Relaxed structures from a DFT study of interstitial Na in ScAl7N8 (Cm)

They can include metastable forms and reference structures, such as a clean host or a free molecule. Learned potentials proposed many of the starting structures, and made any amorphous part.

A periodic cell (Al28N32NaSc4, charge +1), relaxed in r2SCAN:
65
Lattice="-5.0116 6.3218 5.4805 5.0116 6.3218 -5.4805 -5.0257 6.3218 -5.484" pbc="T T T"
Sc -0.019 12.643 -10.943
Al -0.085 11.186 -8.115
N -0.621 9.482 -7.416
Al -2.514 9.482 -7.301
Al -2.481 12.671 -7.284
N -0.567 12.72 -7.249
N -2.962 6.335 -5.47
N 1.992 6.32 -5.45
Sc -0.003 9.483 -5.466
Sc -5.031 12.643 -5.463
N -2.963 12.63 -5.47
N -3.034 15.804 -5.485
Al 0.05 6.308 -5.425
Al -4.972 9.482 -5.427
N -3.029 9.482 -5.45
N 2.07 9.482 -5.446
N -0.588 7.796 -4.504
Al -2.469 7.893 -4.532
Al 2.554 7.915 -4.516
N -5.604 7.994 -4.478
N -5.604 10.97 -4.478
Al -2.469 11.072 -4.532
N -0.588 11.168 -4.504
Al -2.411 14.149 -4.55
N -5.61 14.323 -4.466
N -5.61 17.285 -4.466
Na -4.084 15.805 -3.647
Al 0.029 7.874 -2.755
Al 0.029 11.091 -2.755
N -3.083 4.761 -2.688
Al 0.05 4.761 -2.703
N 1.961 4.761 -2.701
Al -4.989 7.941 -2.725
N -3.087 7.911 -2.723
N 1.928 7.895 -2.716
Al -4.989 11.024 -2.726
N -3.087 11.054 -2.723
N -3.083 14.205 -2.688
Al -5.095 14.1 -2.635
N -0.611 6.33 -1.923
N -5.637 9.482 -1.921
Al -2.475 9.483 -1.856
N -0.568 9.482 -1.906
N -0.611 12.635 -1.923
N -0.491 3.161 -1.795
Al -2.493 6.339 -1.822
Al -7.521 9.482 -1.84
Al -7.492 12.615 -1.804
N -5.578 12.566 -1.769
Al -2.493 12.626 -1.823
Al -2.381 3.162 -1.742
Al -0.137 9.482 -0.12
N -3.02 6.324 0.031
Sc -4.995 9.482 0.006
N -2.908 9.482 -0.005
Al -4.962 6.335 0.055
Al -7.422 11.138 0.93
Al -2.458 4.727 0.965
N -5.565 7.816 1.016
Al -2.469 7.911 0.962
N -5.565 11.149 1.016
Al -2.469 11.054 0.962
N -3.083 4.747 2.765
Al -4.961 7.883 2.777
N -3.05 7.882 2.78

A periodic cell (Al28N32NaSc4, charge -1), relaxed in r2SCAN:
65
Lattice="-5.0116 6.3218 5.4805 5.0116 6.3218 -5.4805 -5.0257 6.3218 -5.484" pbc="T T T"
Al 0.011 11.056 -8.228
N -0.653 9.465 -7.389
N -0.636 12.653 -7.419
Al -2.516 12.645 -7.344
Al -2.618 9.478 -7.232
N -2.792 15.958 -5.579
Sc -4.98 6.334 -5.458
N -2.907 6.369 -5.501
Sc 0.041 9.561 -5.457
N -2.882 12.601 -5.516
Al -0.356 12.571 -5.506
Al -4.705 15.913 -5.54
N 1.964 6.338 -5.446
Al 0.025 6.366 -5.446
Al -5.029 9.513 -5.44
N -3.099 9.476 -5.424
N 2.11 9.489 -5.449
Al -2.457 7.919 -4.528
N -0.578 7.864 -4.496
Al 2.551 7.922 -4.54
N -5.615 8.001 -4.515
N -5.593 11.009 -4.5
Al -2.563 11.061 -4.501
Al -2.692 14.244 -4.514
N -5.637 17.272 -4.543
N -0.721 11.093 -4.415
N -4.628 14.492 -4.413
N -3.084 4.703 -2.784
Al -4.993 7.915 -2.76
N 1.932 4.73 -2.738
Al 0.034 4.789 -2.699
N -3.085 7.9 -2.726
Al 0.005 7.895 -2.721
N 1.908 7.911 -2.74
N -3.087 11.047 -2.668
Al -4.977 11.069 -2.739
Al 0.022 11.074 -2.73
Al -4.736 14.234 -2.602
N -2.875 14.226 -2.538
N -5.614 9.486 -2.013
N -0.657 6.335 -1.916
Al -7.47 9.518 -1.941
N -0.585 12.608 -1.884
Al -7.446 12.687 -1.888
Al -2.387 3.199 -1.779
N -0.502 3.207 -1.806
Al -2.566 6.293 -1.834
Al -2.456 9.449 -1.764
N -0.507 9.483 -1.784
Al -2.444 12.604 -1.781
N -5.511 12.671 -1.82
N -3.493 6.011 -0.178
N -3.092 9.432 0.014
Sc -5.198 9.483 -0.008
Sc -0.154 6.49 0.092
Al -2.913 7.513 0.745
Al -2.47 4.797 0.913
Al -2.576 11.077 0.894
Al -7.402 11.156 0.93
N -5.672 7.79 1.002
N -5.543 11.218 1.019
Na -1.494 9.032 1.596
N -3.081 4.781 2.72
Al -5.075 7.888 2.767
N -3.173 7.902 2.764

A periodic cell (Al28N32NaSc4, charge -1, atomic moments summing to 0.9 μB), relaxed in r2SCAN:
65
Lattice="-5.0116 6.3218 5.4805 5.0116 6.3218 -5.4805 -5.0257 6.3218 -5.484" pbc="T T T"
Al -0.031 11.036 -8.236
N -0.658 9.441 -7.399
N -0.609 12.638 -7.374
Al -2.498 12.644 -7.322
Al -2.603 9.486 -7.226
N -2.636 15.856 -5.564
Al -4.678 16.063 -5.556
N 1.923 6.342 -5.457
N -2.833 6.412 -5.513
Al -0.007 6.373 -5.451
Sc 0.031 9.515 -5.457
N 2.1 9.478 -5.463
Al -0.24 12.519 -5.515
N -2.881 12.613 -5.483
Sc -4.937 18.845 -5.482
Al -5.021 9.493 -5.429
N -3.084 9.498 -5.414
Al 2.569 7.898 -4.553
Al -2.453 7.934 -4.523
N -0.575 7.863 -4.476
N -5.596 7.959 -4.533
N -5.595 11.02 -4.52
Al -2.516 11.064 -4.489
Al -2.757 14.246 -4.532
N -4.653 14.538 -4.47
N -5.781 17.267 -4.461
N -0.661 11.089 -4.415
N -3.113 4.706 -2.793
Al -4.985 7.899 -2.781
Al -4.966 11.069 -2.763
N 1.899 4.743 -2.692
Al 0.014 4.793 -2.691
N -3.087 7.898 -2.727
Al 0.008 7.898 -2.712
N 1.922 7.895 -2.739
N -3.079 11.047 -2.679
Al 0.046 11.062 -2.671
Al -4.74 14.247 -2.643
N -2.86 14.226 -2.59
N -5.599 9.485 -2.059
Al -7.454 9.504 -1.963
Al -2.566 6.296 -1.859
N -0.67 6.343 -1.906
N -0.616 12.611 -1.89
Al -7.429 12.69 -1.879
N -5.494 12.678 -1.853
Al -2.401 3.205 -1.793
N -0.522 3.211 -1.796
Al -2.475 9.45 -1.754
N -0.54 9.455 -1.791
Al -2.46 12.6 -1.776
N -3.316 6.102 -0.136
N -3.15 9.446 0.015
Sc -5.309 9.519 -0.039
Sc -0.113 6.485 0.068
Al -2.462 4.77 0.909
Al -3.352 7.692 0.854
Al -2.639 11.082 0.925
Al -7.439 11.16 0.897
N -5.347 7.747 0.996
N -5.562 11.234 1.031
Na -1.526 8.951 1.519
N -3.049 4.782 2.711
Al -5.09 7.887 2.844
N -3.171 7.914 2.802

A periodic cell (Al28N32NaSc4, charge -3), relaxed in r2SCAN:
65
Lattice="-5.0116 6.3218 5.4805 5.0116 6.3218 -5.4805 -5.0257 6.3218 -5.484" pbc="T T T"
Al 0.088 11.009 -8.14
Al -2.464 9.468 -7.355
N -0.602 9.459 -7.447
N -0.563 12.547 -7.257
Al -2.447 12.587 -7.265
N -3.107 9.591 -5.61
N 2.091 9.383 -5.524
N -2.968 12.612 -5.451
Sc -0.094 9.212 -5.426
Sc -5.053 12.62 -5.409
Al -4.89 15.803 -5.434
N -2.962 15.776 -5.449
Al -0.863 6.823 -5.013
N -5.652 10.832 -4.674
Al 1.915 7.718 -4.584
Al -2.409 11.012 -4.586
Al -2.446 14.164 -4.559
N -5.035 8.01 -4.464
N -0.543 11.1 -4.533
N -5.576 14.372 -4.537
Al -3.086 8.031 -4.385
N -5.412 17.253 -4.424
N -1.364 8.255 -3.915
Al -5.005 10.911 -2.977
N 1.972 4.748 -2.777
Al 0.059 4.794 -2.767
Al 0.039 7.956 -2.773
N -3.039 10.999 -2.764
Al 0.093 11.012 -2.793
N -3.034 14.186 -2.753
N -3.035 4.712 -2.677
Al -4.994 14.176 -2.709
N 2.091 7.846 -2.629
Al -5.104 7.865 -2.619
N -3.29 7.848 -2.372
N -5.635 12.501 -2.396
N -0.447 12.634 -2.077
Al -2.28 12.633 -1.954
N -0.521 3.122 -1.95
N -0.564 6.328 -1.902
Al -2.351 9.39 -1.882
N -5.636 9.516 -1.915
Al -7.409 12.616 -1.931
Al -2.433 3.107 -1.83
Al -2.469 6.308 -1.788
Al -7.496 9.469 -1.841
N -0.436 9.547 -1.718
Na -4.264 11.752 -0.748
Al 0.035 3.132 -0.134
Al -4.929 6.246 0.018
Sc -5.052 9.485 0.032
N -2.944 9.54 0.011
N -7.873 12.648 -0.023
N -2.356 12.588 -0.048
Sc -0.123 12.63 -0.032
N -2.981 6.268 0.071
Al -2.475 4.606 0.909
N -5.573 7.766 0.924
Al -2.417 7.93 0.915
Al -2.255 11.011 0.97
Al -7.546 11.056 0.967
N -5.672 11.237 0.995
N -3.055 4.677 2.721
Al -4.904 7.88 2.662
N -3.04 7.907 2.703

A periodic cell (Al28N32NaSc4, charge -2, atomic moments summing to 0.5 μB), relaxed in r2SCAN:
65
Lattice="-5.0116 6.3218 5.4805 5.0116 6.3218 -5.4805 -5.0257 6.3218 -5.484" pbc="T T T"
Al 0.088 10.98 -8.118
N -0.617 9.427 -7.385
Al -2.506 15.756 -7.362
Al -2.493 9.486 -7.328
Al -2.43 12.6 -7.299
N -0.536 12.573 -7.279
N -3.143 9.63 -5.587
N 2.191 9.425 -5.53
N -2.953 12.628 -5.481
N -2.986 15.745 -5.481
Sc -0.032 9.289 -5.356
Al -4.91 15.748 -5.441
Al -0.856 6.65 -5.273
Al 1.962 7.73 -4.651
N -5.626 10.971 -4.566
Al -2.447 11.045 -4.574
Al -2.459 14.161 -4.553
N -5.041 8.028 -4.477
N -0.577 11.125 -4.524
N -5.576 14.288 -4.492
Al -3.062 8.032 -4.442
N -5.382 17.197 -4.411
N -1.279 8.089 -4.224
Al 0.005 7.963 -2.875
N 1.978 4.749 -2.775
Al 0.055 4.794 -2.802
Al -5.056 11.025 -2.839
Al 0.087 10.976 -2.802
N -3.043 4.713 -2.686
N 2.032 7.823 -2.691
N -3.072 11.058 -2.723
Al -4.982 14.183 -2.68
N -3.036 14.189 -2.741
Al -5.047 7.891 -2.647
N -3.209 7.904 -2.457
N -0.41 12.618 -2.066
N -0.585 6.348 -1.99
N -0.505 3.153 -1.93
N -5.648 9.509 -1.919
Al -7.552 12.602 -1.922
N -5.671 12.595 -1.927
Al -2.249 12.654 -1.933
Al -2.409 3.128 -1.842
Al -2.478 6.325 -1.827
Al -2.412 9.45 -1.802
N -0.506 9.497 -1.741
Na -4.087 11.596 -0.628
Al -0.011 3.196 -0.068
Al -4.95 6.26 0.022
N -3.002 6.29 0.039
Sc 0.011 6.319 -0.048
Sc -5.093 9.443 0.037
N -2.956 9.537 0.049
N -7.903 12.617 -0.048
N -2.28 12.569 -0.029
Sc -0.118 12.624 -0.008
Al -2.464 4.651 0.902
Al -2.432 7.914 0.926
N -5.594 7.757 0.956
Al -7.579 11.03 0.953
Al -2.207 10.995 1.009
N -5.69 11.189 0.962
N -3.049 4.677 2.705
Al -4.912 7.892 2.687
N -3.046 7.911 2.713

A periodic cell (Al28N32NaSc4, atomic moments summing to 0.5 μB), relaxed in r2SCAN:
65
Lattice="-5.0116 6.3218 5.4805 5.0116 6.3218 -5.4805 -5.0257 6.3218 -5.484" pbc="T T T"
Al 0.007 11.028 -8.247
N -0.651 9.443 -7.418
N -0.604 12.632 -7.415
Al -2.49 12.646 -7.348
Al -2.6 9.484 -7.237
N -2.759 15.935 -5.559
N 1.968 6.339 -5.45
N -2.928 6.363 -5.495
Sc 0.016 9.511 -5.471
N 2.084 9.488 -5.458
Al -0.28 12.525 -5.54
N -2.854 12.613 -5.507
Al -4.705 15.902 -5.544
Sc -5.001 6.32 -5.447
Al 0.029 6.369 -5.442
Al -5.021 9.516 -5.43
N -3.086 9.486 -5.424
Al -2.468 7.916 -4.524
N -0.59 7.851 -4.487
Al 2.549 7.924 -4.541
N -5.615 8.001 -4.515
N -5.615 11.018 -4.499
Al -2.525 11.058 -4.5
Al -2.723 14.242 -4.525
N -5.644 17.24 -4.547
N -0.677 11.088 -4.44
N -4.653 14.453 -4.44
N -3.092 4.71 -2.768
Al -4.984 7.914 -2.762
N 1.936 4.736 -2.73
Al 0.036 4.796 -2.698
N -3.082 7.908 -2.722
Al 0.004 7.897 -2.72
N 1.913 7.906 -2.736
Al -4.975 11.074 -2.749
N -3.08 11.05 -2.682
Al 0.028 11.072 -2.731
Al -4.729 14.227 -2.617
N -2.842 14.23 -2.581
Al -7.473 9.515 -1.955
N -5.619 9.49 -2.035
N -0.66 6.344 -1.91
N -0.593 12.599 -1.881
Al -7.449 12.684 -1.866
Al -2.391 3.212 -1.779
N -0.509 3.22 -1.792
Al -2.56 6.307 -1.836
Al -2.464 9.456 -1.763
N -0.507 9.485 -1.783
Al -2.447 12.599 -1.783
N -5.507 12.672 -1.821
N -3.351 6.105 -0.127
Sc -5.268 9.543 -0.038
N -3.13 9.453 0.013
Sc -0.088 6.438 0.057
Al -3.348 7.689 0.846
Al -2.485 4.778 0.918
Al -2.574 11.073 0.903
N -5.402 7.77 0.982
Al -7.413 11.171 0.952
N -5.556 11.238 1.031
Na -1.519 8.929 1.536
N -3.077 4.786 2.728
Al -5.102 7.895 2.839
N -3.179 7.905 2.791

A periodic cell (Al28N32NaSc4, charge +1), relaxed in r2SCAN:
65
Lattice="-5.0116 6.3218 5.4805 5.0116 6.3218 -5.4805 -5.0257 6.3218 -5.484" pbc="T T T"
Al 0.03 11.02 -8.199
N -0.645 9.459 -7.419
Al -2.524 9.456 -7.316
Al -2.447 12.621 -7.299
N -0.531 12.625 -7.294
Al -2.508 15.784 -7.326
Sc -5 6.296 -5.453
Al -5.001 9.448 -5.496
N -3.062 9.463 -5.472
Sc -0.005 9.474 -5.492
N 2.059 9.451 -5.489
N -2.98 12.603 -5.487
N -2.995 15.764 -5.454
N 1.974 6.319 -5.445
Al -0.117 6.43 -5.371
Al 0.024 12.581 -5.449
Al -4.965 15.776 -5.436
N -5.651 10.942 -4.586
Al -2.466 11.046 -4.552
Al -2.513 7.899 -4.523
Al 2.559 7.899 -4.532
N -5.595 7.982 -4.488
N -0.584 11.111 -4.477
Al -2.521 14.139 -4.515
N -5.6 14.288 -4.494
N -5.583 17.26 -4.48
N -0.639 7.873 -4.436
Al -5.074 11.021 -2.89
N -3.082 11.029 -2.751
N -3.078 4.701 -2.721
Al 0.036 4.733 -2.744
N 1.941 4.732 -2.702
Al -4.99 7.906 -2.722
N -3.091 7.884 -2.719
Al 0.045 7.875 -2.711
N 1.948 7.87 -2.718
Al 0.04 11.047 -2.72
Al -4.997 14.22 -2.729
N -3.094 14.222 -2.716
N -0.633 6.299 -1.969
N -0.524 3.124 -1.855
N -5.621 9.489 -1.919
N -0.598 12.601 -1.899
Al -2.458 12.672 -1.863
Al -2.44 3.138 -1.829
Al -2.517 6.294 -1.848
Al -2.396 9.401 -1.835
N -0.501 9.456 -1.792
Al -7.462 12.618 -1.832
N -5.547 12.616 -1.825
Na -4.117 11.019 -0.873
N -3.044 6.3 0.01
Sc -0.018 6.306 -0.038
N -2.99 9.438 0.021
N -7.929 12.628 0.008
Sc -5.173 9.294 0.099
Al -2.497 4.704 0.916
Al -2.46 7.884 0.949
Al -2.42 11.012 1.014
Al -7.478 11.053 0.955
N -5.584 11.126 0.96
N -5.66 7.667 1.057
N -3.059 4.727 2.749
Al -4.97 7.832 2.777
N -3.071 7.86 2.759

A periodic cell (Al28N32NaSc4, charge -1), relaxed in r2SCAN:
65
Lattice="-5.0116 6.3218 5.4805 5.0116 6.3218 -5.4805 -5.0257 6.3218 -5.484" pbc="T T T"
Al -0.018 11.075 -8.28
N -0.551 9.477 -7.529
Al 2.345 9.505 -7.481
Al -2.493 9.446 -7.259
Al -2.453 12.596 -7.259
N -0.547 12.583 -7.215
N -2.873 6.34 -5.479
Sc -4.977 6.564 -5.498
N 2.151 9.432 -5.548
Sc -0.113 9.486 -5.518
Sc -5.012 12.531 -5.475
N -2.305 9.491 -5.389
N -2.918 12.604 -5.442
Al -4.984 15.822 -5.449
N -3.024 15.794 -5.436
N -5.579 14.273 -4.564
N -5.588 17.347 -4.561
Al -2.221 7.808 -4.541
Al 2.368 7.823 -4.456
N -5.705 10.896 -4.496
Al -2.218 11.142 -4.51
Al -2.437 14.19 -4.524
N -0.355 7.743 -4.447
N -0.358 11.2 -4.43
N -5.849 7.923 -4.276
Na -4.059 9.421 -4.146
N -3.164 4.813 -2.784
Al -0.005 4.782 -2.784
N -3.077 7.906 -2.751
N -3.096 11.027 -2.766
Al -5.005 14.218 -2.8
N -3.133 14.168 -2.765
N 1.931 4.728 -2.71
Al 0.056 7.876 -2.654
Al -5.074 11.083 -2.706
Al 0.085 11.084 -2.657
Al -5.082 7.821 -2.622
N 1.92 7.865 -2.598
N -0.841 3.269 -2.144
N -0.638 6.316 -1.924
N -5.603 9.475 -1.883
N -0.657 12.606 -1.937
Al -2.512 6.315 -1.848
Al -7.496 9.465 -1.793
Al -2.426 9.483 -1.805
N -0.521 9.479 -1.817
Al -2.51 12.617 -1.848
Al -7.457 12.665 -1.819
N -5.55 12.664 -1.84
Al -0.722 2.96 -0.267
N -3.006 6.332 -0.002
N -2.932 9.473 0.003
Al -4.944 12.608 -0.015
N -3.053 12.587 -0.013
Al -4.915 6.354 0.076
Sc -5.002 9.468 0.073
Al -2.429 7.91 0.929
Al -2.426 11.045 0.933
Al -7.48 11.087 0.929
N -5.602 11.183 0.936
Al -2.547 4.727 0.958
N -5.571 7.792 1.041
N -3.029 7.883 2.729
N -3.031 4.735 2.814
Al -4.976 7.941 2.906

A periodic cell (Al28N32NaSc4, charge -1, atomic moments summing to 0.9 μB), relaxed in r2SCAN:
65
Lattice="-5.0116 6.3218 5.4805 5.0116 6.3218 -5.4805 -5.0257 6.3218 -5.484" pbc="T T T"
Al 0.017 11.071 -8.282
N -0.549 9.482 -7.55
Al 2.42 9.47 -7.456
Al -2.444 9.468 -7.308
Al -2.447 12.602 -7.27
N -0.537 12.577 -7.222
N -2.917 6.338 -5.482
N 2.147 9.447 -5.527
Sc -0.104 9.458 -5.538
Sc -5.012 12.536 -5.471
N -2.921 12.607 -5.457
Al -4.985 15.824 -5.453
N -2.381 9.497 -5.436
N -3.031 15.794 -5.45
Al -2.257 7.811 -4.565
N -5.584 14.274 -4.559
N -5.581 17.348 -4.556
Al 2.396 7.807 -4.477
N -5.711 10.894 -4.495
Al -2.229 11.137 -4.525
Al -2.449 14.192 -4.549
N -0.396 7.734 -4.444
N -0.377 11.192 -4.447
N -5.818 7.967 -4.215
Na -4.069 9.438 -4.117
N -3.119 4.776 -2.768
Al 0.015 4.783 -2.772
N -3.09 11.048 -2.756
Al -4.989 14.222 -2.8
N -3.115 14.181 -2.781
N 1.942 4.739 -2.721
N -3.07 7.908 -2.743
Al 0.053 7.87 -2.664
Al -5.07 11.098 -2.699
Al 0.098 11.055 -2.687
Al -5.049 7.831 -2.58
N 1.923 7.863 -2.622
N -0.711 3.25 -2.031
N -0.623 12.579 -1.999
N -0.629 6.311 -1.916
N -5.598 9.493 -1.869
Al -2.501 6.314 -1.848
Al -7.492 9.463 -1.805
Al -2.421 9.489 -1.809
N -0.518 9.471 -1.819
Al -7.476 12.673 -1.808
N -5.559 12.676 -1.833
Al -2.471 12.655 -1.834
Al -0.865 2.933 -0.157
Sc -0.055 0.252 -0.037
N -3.006 6.343 0.002
N -2.922 9.472 0.004
Al -4.955 12.602 -0.003
N -3.059 12.566 -0.003
Al -4.918 6.341 0.07
Sc -4.991 9.482 0.07
Al -2.432 7.914 0.939
Al -2.418 11.036 0.936
Al -7.5 11.093 0.916
Al -2.571 4.743 0.965
N -5.584 7.8 1.011
N -5.619 11.171 0.959
N -3.06 7.901 2.744
N -3.024 4.736 2.812
Al -5.001 7.906 2.836

A periodic cell (Al28N32NaSc4, charge +1), relaxed in r2SCAN:
65
Lattice="-5.0116 6.3218 5.4805 5.0116 6.3218 -5.4805 -5.0257 6.3218 -5.484" pbc="T T T"
Al 0.039 11.051 -8.259
N -0.517 9.472 -7.511
Al 2.421 9.472 -7.459
Al -2.415 9.47 -7.325
Al -2.45 12.592 -7.284
N -0.539 12.592 -7.283
N -2.918 6.335 -5.471
Sc -5.006 6.369 -5.468
N -2.429 9.472 -5.455
Sc -0.127 9.473 -5.505
N 2.122 9.473 -5.513
Sc -5.007 12.576 -5.466
N -2.918 12.609 -5.47
Al -4.981 15.794 -5.457
N -3.029 15.795 -5.461
Al -2.459 14.195 -4.562
Al -2.246 7.806 -4.543
Al 2.384 7.806 -4.48
N -5.746 7.976 -4.457
N -5.746 10.967 -4.457
Al -2.248 11.137 -4.542
N -5.59 14.281 -4.53
N -5.59 17.308 -4.529
N -0.385 7.737 -4.448
N -0.388 11.207 -4.448
Na -4.073 9.471 -4.11
N -3.088 4.765 -2.77
N -3.082 7.902 -2.77
N -3.083 11.042 -2.769
Al -4.974 14.213 -2.779
N -3.089 14.181 -2.77
Al 0.025 4.732 -2.727
N 1.946 4.719 -2.717
Al -5.068 7.83 -2.681
Al 0.068 7.861 -2.665
N 1.955 7.861 -2.65
Al -5.069 11.114 -2.681
Al 0.067 11.083 -2.665
N -0.644 3.151 -1.871
Al -2.496 6.323 -1.85
N -0.617 6.295 -1.912
N -5.613 9.472 -1.947
Al -2.498 12.623 -1.85
N -0.618 12.65 -1.912
Al -7.506 9.473 -1.82
Al -2.421 9.472 -1.815
N -0.515 9.471 -1.822
Al -7.461 12.674 -1.803
N -5.55 12.673 -1.802
Al -0.969 3.15 -0.049
Al -4.941 6.358 0.024
N -3.032 6.364 -0.007
Sc -4.997 9.472 0.005
N -2.93 9.472 -0.005
Al -4.94 12.585 0.024
N -3.032 12.579 -0.007
Al -2.442 7.923 0.94
Al -2.442 11.021 0.941
Al -7.469 11.072 0.919
Al -2.628 4.817 1.001
N -5.594 7.812 0.987
N -5.594 11.131 0.988
N -3.058 4.762 2.83
Al -4.988 7.89 2.753
N -3.067 7.901 2.762

A periodic cell (Al28N32NaSc4, charge -3), relaxed in r2SCAN:
65
Lattice="-5.0116 6.3218 5.4805 5.0116 6.3218 -5.4805 -5.0257 6.3218 -5.484" pbc="T T T"
Al -0.028 11.071 -8.311
N -0.593 9.471 -7.571
Al 2.372 9.472 -7.516
Al -2.521 9.473 -7.299
Al -2.448 12.603 -7.27
N -0.544 12.528 -7.201
Sc -0.109 9.473 -5.561
N 2.155 9.471 -5.58
N 2.006 6.328 -5.484
N -2.926 6.371 -5.449
Al 0.111 6.381 -5.437
N -2.394 9.472 -5.413
N -2.926 12.575 -5.45
Al -4.97 15.793 -5.441
N -3.002 15.795 -5.399
N -5.571 14.243 -4.601
N -5.57 17.343 -4.602
Al -2.261 7.837 -4.504
Al 2.519 7.912 -4.478
Al -2.263 11.106 -4.505
Al -2.446 14.149 -4.527
N -0.392 7.825 -4.424
N -0.393 11.119 -4.424
N -5.761 7.815 -4.135
Na -4.254 9.466 -4.145
N -5.758 11.115 -4.145
N -3.169 4.806 -2.77
N 1.969 4.764 -2.768
N -3.169 14.138 -2.772
Al -5.039 14.194 -2.831
N -0.893 3.15 -2.675
Al -0.003 4.82 -2.715
N -3.095 7.931 -2.71
N -3.094 11.015 -2.712
Al 0.064 7.913 -2.649
N 1.937 7.9 -2.607
Al 0.064 11.034 -2.649
Al -5.042 7.82 -2.502
Al -5.043 11.122 -2.507
N -0.684 6.397 -1.981
N -0.684 12.55 -1.981
Al -2.512 6.323 -1.846
Al -7.468 9.472 -1.753
Al -2.446 9.473 -1.765
N -0.539 9.474 -1.783
Al -2.512 12.623 -1.846
Al -7.459 12.663 -1.788
N -5.575 9.472 -1.725
N -5.556 12.735 -1.724
Al -0.329 3.154 -0.817
Sc 0.003 0.298 -0.033
Sc 0.005 6.003 -0.035
Al -4.9 6.241 0.045
N -3.005 6.294 -0.002
N -2.962 9.471 0.04
Sc -5.053 9.474 0.287
N -5.587 7.637 0.942
Al -2.406 7.877 0.914
Al -2.406 11.066 0.912
N -5.588 11.309 0.943
Al -2.493 4.708 1.001
Al -7.458 11.119 0.955
N -3.044 7.859 2.714
Al -5.015 7.805 2.764
N -3.073 4.724 2.872

A periodic cell (Al28N32NaSc4, atomic moments summing to 0.4 μB), relaxed in r2SCAN:
65
Lattice="-5.0116 6.3218 5.4805 5.0116 6.3218 -5.4805 -5.0257 6.3218 -5.484" pbc="T T T"
Al 0.014 11.068 -8.276
N -0.526 9.477 -7.525
Al 2.38 9.486 -7.47
Al -2.44 9.462 -7.296
Al -2.451 12.593 -7.269
N -0.542 12.586 -7.247
N -2.879 6.331 -5.474
Sc -4.982 6.495 -5.484
Sc -0.114 9.479 -5.512
N 2.146 9.453 -5.529
Sc -5.006 12.55 -5.468
N -2.914 12.603 -5.455
Al -4.982 15.815 -5.454
N -2.342 9.488 -5.422
N -3.026 15.791 -5.447
N -5.584 14.279 -4.551
N -5.583 17.341 -4.553
Al -2.232 7.808 -4.546
Al 2.355 7.811 -4.461
N -5.732 10.922 -4.479
Al -2.225 11.141 -4.523
Al -2.45 14.19 -4.544
N -0.367 7.739 -4.445
N -0.365 11.207 -4.435
N -5.829 7.951 -4.346
Na -4.058 9.44 -4.142
Al 0.01 4.749 -2.757
N -3.124 4.786 -2.778
N -3.083 7.903 -2.764
N -3.091 11.033 -2.769
Al -4.989 14.215 -2.793
N -3.114 14.173 -2.77
N 1.94 4.722 -2.712
Al 0.057 7.866 -2.654
Al -5.073 11.095 -2.7
Al 0.076 11.087 -2.655
Al -5.081 7.827 -2.648
N 1.929 7.862 -2.616
N -0.751 3.203 -2.006
Al -2.506 6.319 -1.852
N -0.629 6.299 -1.917
N -5.612 9.475 -1.915
N -0.644 12.634 -1.925
Al -7.506 9.469 -1.805
Al -2.425 9.476 -1.814
N -0.521 9.476 -1.82
Al -2.51 12.62 -1.848
Al -7.459 12.672 -1.81
N -5.55 12.666 -1.826
Al -0.858 3.049 -0.135
N -3.017 6.35 -0.006
Sc -4.995 9.468 0.035
N -2.927 9.475 -0.003
Al -4.949 12.594 0.004
N -3.05 12.58 -0.01
Al -4.926 6.358 0.051
Al -2.434 7.919 0.932
Al -2.43 11.035 0.936
Al -7.476 11.076 0.923
Al -2.592 4.774 0.981
N -5.582 7.804 1.015
N -5.598 11.151 0.962
N -3.048 7.898 2.745
N -3.046 4.75 2.823
Al -4.983 7.909 2.818
